Relaxed structures: R3m InSe(0001) on Fm-3m ZrO2(111)

3 cells of InSe(0001) on 4 of ZrO2(111), with [1-100] along [10-1]; the film is strained by +3.1% and +3.1% in the plane and −2.1% along its normal. The learned potential PET-MAD placed the film on the substrate, for up to three pairs of terminations. DFT then relaxed up to 6 Å on each side of the interface, with the rest of the substrate held and the rest of the film rigid, and the same atoms of each slab alone.

The interface (18 In, 56 O, 18 Se and 28 Zr atoms), relaxed in r2SCAN+rVV10:
120
Lattice="7.1852 0 0 -3.5926 6.2226 0 0 0 57.6" pbc="T T F"
O 0.003 2.074 6.94
O 3.596 2.074 6.94
O -1.793 5.186 6.94
O 1.799 5.186 6.94
Zr 1.795 3.103 7.734
Zr 5.387 3.103 7.734
Zr -0.002 6.214 7.734
Zr 3.591 6.214 7.734
O 1.798 1.035 8.474
O 5.391 1.035 8.474
O 0.002 4.146 8.474
O 3.595 4.146 8.474
O -1.796 3.109 9.882
O 1.797 3.109 9.882
O -3.592 6.221 9.882
O 0.001 6.221 9.882
Zr 1.792 1.035 10.628
Zr 5.385 1.035 10.628
Zr -0.005 4.146 10.628
Zr 3.588 4.146 10.628
O 0.001 2.072 11.357
O 3.593 2.072 11.357
O -1.796 5.184 11.357
O 1.797 5.184 11.357
O 1.796 1.037 12.826
O 5.389 1.037 12.826
O 0 4.148 12.826
O 3.593 4.148 12.826
Zr 0 2.074 13.56
Zr 3.593 2.074 13.56
Zr -1.796 5.186 13.56
Zr 1.796 5.186 13.56
O 0 0 14.293
O 3.593 0 14.293
O -1.796 3.111 14.293
O 1.796 3.111 14.293
O 0 2.074 15.76
O 3.593 2.074 15.76
O -1.796 5.186 15.76
O 1.796 5.186 15.76
Zr 0 0 16.493
Zr 3.593 0 16.493
Zr -1.796 3.111 16.493
Zr 1.796 3.111 16.493
O 1.796 1.037 17.226
O 5.389 1.037 17.226
O 0 4.148 17.226
O 3.593 4.148 17.226
O 0 0 18.693
O 3.593 0 18.693
O -1.796 3.111 18.693
O 1.796 3.111 18.693
Zr 1.796 1.037 19.427
Zr 5.389 1.037 19.427
Zr 0 4.148 19.427
Zr 3.593 4.148 19.427
O 0 2.074 20.16
O 3.593 2.074 20.16
O -1.796 5.186 20.16
O 1.796 5.186 20.16
O 5.403 1.048 21.599
O 3.633 4.166 21.633
O 1.779 1.004 21.659
O -0.042 4.148 21.655
Zr -1.803 5.18 22.347
Zr -0.01 2.068 22.373
Zr 3.598 2.07 22.383
Zr 1.794 5.196 22.376
O 1.822 3.137 23.041
O 3.647 0.03 23.106
O 7.122 0.006 23.145
O 5.367 3.041 23.16
O -1.771 5.191 24.444
O 0.099 2.112 24.518
O 3.489 2.065 24.563
O 1.748 5.119 24.56
Zr 1.797 3.143 25.224
Zr 0.029 0.001 25.274
Zr -1.782 3.118 25.287
Zr -0.055 6.204 25.262
O 5.428 1.075 25.949
O 3.64 4.179 26.024
O 1.769 0.893 26.104
O -0.09 4.158 26.09
Se 4.934 0.29 29.006
Se 1.36 2.409 28.967
Se -2.212 4.447 28.991
In 0.173 0.309 30.162
In 3.748 2.388 30.181
In 0.162 4.446 30.201
In 0.164 0.308 32.966
In 3.754 2.379 32.973
In 0.163 4.452 32.979
Se 4.953 0.305 34.164
Se 1.36 2.38 34.164
Se -2.232 4.454 34.164
Se 2.555 0.311 37.224
Se -1.037 2.385 37.224
Se 2.555 4.459 37.224
In 4.951 0.311 38.425
In 1.358 2.385 38.425
In -2.234 4.459 38.425
In 4.952 0.305 41.22
In 1.36 2.38 41.22
In -2.233 4.454 41.22
Se 2.558 0.305 42.419
Se -1.035 2.38 42.419
Se 2.558 4.454 42.419
Se 0.16 0.311 45.479
Se 3.753 2.385 45.479
Se 0.16 4.459 45.479
In 2.556 0.311 46.68
In -1.037 2.385 46.68
In 2.556 4.459 46.68
In 2.56 0.306 49.476
In -1.033 2.38 49.476
In 2.56 4.455 49.476
Se 0.165 0.307 50.679
Se 3.758 2.381 50.679
Se 0.165 4.455 50.679

The strained slab of R3m InSe(0001) alone (18 In and 18 Se atoms), relaxed in r2SCAN+rVV10:
36
Lattice="7.1852 0 0 -3.5926 6.2226 0 0 0 35.84" pbc="T T F"
Se 4.957 0.29 7.066
Se 1.365 2.366 7.064
Se -2.229 4.44 7.066
In 0.167 0.292 8.268
In 3.76 2.366 8.267
In 0.167 4.44 8.268
In 0.162 0.297 11.066
In 3.753 2.371 11.066
In 0.161 4.445 11.066
Se 4.951 0.297 12.26
Se 1.358 2.371 12.26
Se -2.234 4.445 12.26
Se 2.554 0.302 15.321
Se -1.039 2.377 15.321
Se 2.554 4.451 15.321
In 4.949 0.302 16.521
In 1.356 2.377 16.521
In -2.236 4.451 16.521
In 4.951 0.297 19.316
In 1.358 2.371 19.316
In -2.235 4.445 19.316
Se 2.556 0.297 20.516
Se -1.037 2.371 20.516
Se 2.556 4.445 20.516
Se 0.159 0.302 23.576
Se 3.751 2.377 23.576
Se 0.159 4.451 23.576
In 2.554 0.302 24.777
In -1.039 2.377 24.777
In 2.554 4.451 24.777
In 2.558 0.298 27.573
In -1.034 2.372 27.573
In 2.558 4.446 27.573
Se 0.164 0.299 28.776
Se 3.756 2.373 28.776
Se 0.164 4.447 28.776
